Relaxed point defects in Zn2SiO4 (I-42d)

Each is one defect in a periodic cell, named by the atoms that it adds and removes. Nearby atoms may have rearranged, and its site needn't be the most stable one. Unless it was free, the lattice is the bulk crystal's, which may come from another functional.

One interstitial Li atom (LiO64Si16Zn32, charge +1), relaxed in r2SCAN:
113
Lattice="7.0128 -7.0128 6.4413 7.0128 7.0128 6.4413 -7.0128 -7.0128 6.4413" pbc="T T T"
Zn 1.971 -1.224 2.358
O 0.119 -2.048 2.54
Li -0.04 -0.039 2.481
O 2.151 0.079 3.863
O 2.189 -3.589 4.092
O -2.162 -3.434 4.132
Zn -1.155 -1.808 4.113
Si 3.513 -0.002 4.799
O -0.089 -5.652 5.505
O 0.108 -1.345 5.506
Zn -1.755 -4.627 5.643
Zn 1.769 -2.395 5.605
O -3.414 -5.667 5.745
Zn 5.268 -4.604 5.652
O 3.417 -1.349 5.727
O 3.605 1.362 5.701
Zn 5.266 2.43 5.65
O 3.618 -5.661 5.755
Si 7.017 0.001 6.446
O 1.322 -3.577 7.093
O -1.379 -3.398 7.121
O 5.683 3.662 7.141
Zn -4.585 -5.276 7.25
Zn 2.327 -5.237 7.172
O 5.629 -3.452 7.203
Zn 4.602 -1.755 7.249
Zn 2.432 1.749 7.231
O -1.352 -7.102 7.325
O 1.355 -6.922 7.325
O 1.36 0.113 7.331
O 5.699 -7.089 7.418
O -5.706 -6.933 7.423
O 5.668 -0.11 7.371
Si -0.019 -3.487 8.028
Si 7.01 -3.565 8.08
Si 7.019 3.569 8.081
O -3.452 -9.222 8.723
O 3.446 -4.797 8.726
O 3.377 -2.106 8.744
O 3.618 2.151 8.734
O 3.405 -9.158 8.756
Zn 1.743 -8.107 8.841
Zn -1.738 -5.918 8.842
Zn 5.045 -5.764 8.791
O -3.401 -4.869 8.753
Zn 1.724 -1.067 8.847
O 0.104 -9.175 8.939
O -0.1 -4.847 8.94
O 0.084 -2.133 8.941
Zn 8.751 -1.106 8.863
Zn 5.279 1.107 8.864
O 6.893 -4.962 8.977
O 7.129 -2.216 8.994
O 6.899 2.22 8.995
Si -3.495 -3.503 9.651
Si 3.437 -3.452 9.662
O -2.144 -7.125 10.332
O 4.877 -7.09 10.292
O 2.155 -6.896 10.326
Zn -1.104 -1.758 10.449
O 4.859 -0.105 10.356
O 2.138 0.102 10.366
O 9.167 0.108 10.355
Zn -1.075 -8.769 10.454
Zn 1.081 -5.255 10.453
Zn 8.167 -5.216 10.536
O 4.826 -3.418 10.531
Zn 5.9 -1.766 10.452
Zn 8.128 1.77 10.452
O 2.149 -10.622 10.575
O -2.102 -10.445 10.59
O 2.101 -3.574 10.593
O 9.177 -3.585 10.57
O -2.148 -3.403 10.575
Si 3.513 -7.006 11.23
Si 3.501 -0.005 11.266
Si 10.523 0.006 11.265
O 6.91 -5.663 11.944
O 7.105 -1.361 11.947
O -0.091 -12.665 11.967
O 0.11 -8.372 11.977
O -0.101 -5.651 11.979
Zn 5.252 -4.609 12.043
O 0.09 -1.355 11.966
Zn 1.756 -9.437 12.089
O 3.423 -8.372 12.132
Zn 1.742 -2.404 12.098
Zn 8.769 -2.392 12.078
O 3.606 -5.66 12.159
O 3.394 -1.35 12.196
O 10.425 -1.346 12.184
Si 7.014 -7.009 12.871
Si 7.015 0 12.853
O 5.693 -3.431 13.536
O 1.334 -10.669 13.582
O 1.386 -3.56 13.645
O 8.394 -3.613 13.564
Zn 4.685 -1.772 13.614
Zn 4.584 -8.757 13.673
Zn 2.418 -5.255 13.682
Zn 11.594 -1.736 13.689
O 5.656 -7.119 13.772
O 1.355 -6.902 13.81
Si 7.034 -3.523 14.47
O 3.398 -9.165 15.174
O 3.636 -4.9 15.183
Zn 5.287 -5.941 15.289
O 6.928 -4.875 15.385
Si 3.574 -3.553 16.1
Si 10.51 -3.512 16.094
O 4.873 -7.112 16.807
Zn 8.116 -5.252 16.891
Si 7.012 -7.01 19.289
